Relaxed structures: Ge/Si0.46875Ge0.53125 on Si0.55Ge0.45(001)

Each layer is strained to the substrate's lattice, and an alloy is one quasirandom cell.

Bulk Ge, strained in its (001) plane (Ge), relaxed in r2SCAN+rVV10:
{"group": "I4_1/amd", "origin": 2, "cell": {"a": 3.91, "c": 5.74}, "sites": [["Ge", "4a", 0, 0.25, 0.875]]}

Bulk Si0.46875Ge0.53125, strained in its (001) plane (17 Ge and 15 Si atoms), relaxed in r2SCAN+rVV10:
32
Lattice="7.8206 0 0 0 7.8206 0 0 0 11.098" pbc="T T T"
Ge 3.945 0.012 0.658
Ge 7.785 0.014 0.718
Ge 0.026 3.897 0.718
Ge 3.883 3.9 0.659
Ge 1.972 0.004 2.086
Si 5.847 0.03 2.107
Si 1.972 3.905 2.086
Ge 5.848 3.881 2.108
Si 5.835 1.927 3.49
Ge 1.986 1.985 3.49
Ge 1.986 5.834 3.491
Ge 5.835 5.896 3.491
Si 3.935 1.954 4.875
Ge 7.793 1.954 4.875
Ge 0 5.865 4.912
Si 3.911 5.865 4.907
Si 3.887 0.011 6.221
Si 3.943 3.899 6.221
Si 0.025 0.012 6.275
Si 7.789 3.897 6.275
Si 1.971 0.031 7.603
Ge 5.851 0.026 7.609
Ge 1.97 3.88 7.603
Si 5.85 3.884 7.609
Si 1.985 1.928 8.994
Si 5.836 1.983 8.995
Ge 5.834 5.835 8.995
Ge 1.986 5.896 8.995
Ge 0 1.956 10.349
Si 3.91 1.956 10.351
Si 3.914 5.866 10.399
Ge 7.817 5.866 10.401

A superlattice of the two layers (76 Ge and 20 Si atoms), relaxed in r2SCAN:
96
Lattice="7.8206 0 0 0 7.8206 0 0 0 33.8677" pbc="T T T"
Ge 0.002 0.004 0.743
Ge 3.909 0.002 0.705
Ge 3.921 3.907 0.705
Ge 7.811 3.904 0.743
Ge 1.965 0.005 2.162
Ge 5.857 -0.001 2.162
Ge 1.965 3.904 2.153
Ge 5.856 3.91 2.171
Ge 1.96 1.956 3.596
Ge 5.861 1.953 3.597
Ge 1.959 5.863 3.587
Ge 5.861 5.867 3.597
Ge 0 1.955 5.025
Ge 3.91 1.955 5.032
Ge 0.002 5.865 5.022
Ge 3.909 5.865 5.029
Ge 0.001 -0.001 6.458
Ge 3.909 -0.001 6.463
Ge 0 3.911 6.458
Ge 3.91 3.911 6.463
Ge 1.954 0 7.894
Ge 5.866 0 7.893
Ge 1.954 3.91 7.894
Ge 5.866 3.911 7.893
Ge 1.955 1.955 9.327
Ge 5.865 1.956 9.327
Ge 1.955 5.866 9.327
Ge 5.865 5.865 9.327
Ge 0.001 1.955 10.76
Ge 3.91 1.955 10.761
Ge 0 5.866 10.76
Ge 3.91 5.866 10.761
Ge 3.911 0 12.195
Ge 7.819 0 12.192
Ge 0.002 3.911 12.192
Ge 3.908 3.911 12.195
Ge 5.867 0 13.63
Ge 1.953 3.913 13.633
Ge 5.867 3.911 13.621
Ge 1.953 7.819 13.624
Ge 1.95 1.95 15.057
Ge 5.87 1.962 15.055
Ge 1.95 5.872 15.067
Ge 5.87 5.86 15.057
Ge -0.001 1.956 16.498
Ge 3.911 1.956 16.482
Ge 3.916 5.866 16.489
Ge 7.814 5.866 16.505
Ge 3.94 0.004 17.921
Ge 7.789 0.004 17.942
Ge 0.02 3.908 17.942
Ge 3.889 3.909 17.922
Si 5.857 0.024 19.345
Si 1.962 3.912 19.322
Ge 1.962 7.818 19.33
Ge 5.857 3.887 19.354
Si 5.839 1.925 20.722
Ge 1.982 1.987 20.721
Ge 1.982 5.833 20.733
Ge 5.839 5.898 20.734
Si 3.935 1.954 22.101
Ge 7.794 1.954 22.109
Si 3.911 5.865 22.139
Ge 0 5.865 22.15
Si 3.886 0.012 23.447
Si 3.943 3.898 23.446
Si 0.025 0.013 23.504
Si 7.789 3.896 23.504
Si 1.972 0.031 24.825
Ge 5.85 0.026 24.831
Ge 1.971 3.88 24.825
Si 5.85 3.883 24.831
Si 1.985 1.927 26.211
Si 5.836 1.983 26.211
Ge 5.835 5.834 26.213
Ge 1.985 5.897 26.213
Ge 0 1.956 27.563
Si 3.911 1.956 27.562
Si 3.914 5.866 27.612
Ge 7.816 5.866 27.618
Ge 3.947 0.013 28.964
Ge 7.784 0.016 29.028
Ge 0.028 3.896 29.028
Ge 3.882 3.898 28.965
Ge 1.974 0.006 30.386
Si 5.844 0.032 30.417
Si 1.975 3.902 30.395
Ge 5.846 3.878 30.409
Si 5.828 1.932 31.798
Ge 1.993 1.98 31.797
Ge 1.993 5.839 31.786
Ge 5.828 5.891 31.787
Si 3.935 1.954 33.186
Ge 7.794 1.954 33.168
Ge 0 5.865 33.185
Si 3.911 5.865 33.201
